Orthorhombic MgTa2S4 from first principles

This crystal was built from MgNb2S4 (Pnnm; itself a constructed crystal) by replacing Nb by Ta.

The geometry is from HSE06 (VASP, 500 eV cutoff) under symmetry constraints. Single-point runs followed with SCAN (GPAW). Values from r2SCAN (VASP) and the machine-learned potential PET-OMat-S follow a separate relaxation.

Computing times, on virtual CPUs of a shared Intel Xeon server
Method | k-points | One run
HSE06 (VASP) | 3×2×5 | not given
r2SCAN (VASP) | 4×2×7 | not given
SCAN (GPAW) | 4×2×7 | 8.6 min on 8 CPUs
MN15 (VASP) | 2×1×4 | not given
PET-OMat-S | n/a | under 1 s on 1 CPU
One run is the wall time to compute the 14-atom cell from scratch, at fixed geometry with those k-points, plus any analysis of its bands, orbitals and charges, which differs between methods. Semilocal runs correct the energies, forces and stresses of HSE06 (VASP) for a coarse k-mesh, and a single run's time leaves them out.

The formation energy's elemental references include the S8 molecule. The HSE06 k-mesh is coarse, which can put its gap about 0.05 eV off.

Property | Method and value
Band gap (eV) | HSE06 gives 0.90, r2SCAN gives 0.64, SCAN gives 0.63
Formation energy (eV/atom) | HSE06 gives −1.349, r2SCAN gives −1.380, PET-OMat-S gives −1.202
Volume per atom (Å³) | HSE06 gives 17.68, r2SCAN gives 17.88, PET-OMat-S gives 18.12
Bulk modulus (GPa) | PET-OMat-S gives 93
Harmonic-mean hole mass (m_e) | r2SCAN gives 0.52

In HSE06 the gap is indirect; the valence edge is mainly Ta d. MN15 typically makes a semiconductor's gap 1.1 eV too wide. The hybrid MN15 in the program VASP disagrees on the band gap, giving 2.34 eV.

At 0 K, PET-OMat-S finds no imaginary vibration in a supercell of 28 atoms.

{"space_group": "Pnnm (No. 58)", "abc_angstrom": [5.729, 12.931, 3.34], "angles": [90, 90, 90], "sites": [["Mg", "2a", 0, 0, 0], ["S", "4g", 0.6732, 0.1293, 0], ["S", "4g", 0.3237, 0.6283, 0], ["Ta", "4g", 0.0091, 0.2515, 0]]}

Mg has 6 S at 2.51 to 2.56 Å; Ta has 6 S at 2.46 to 2.50 Å.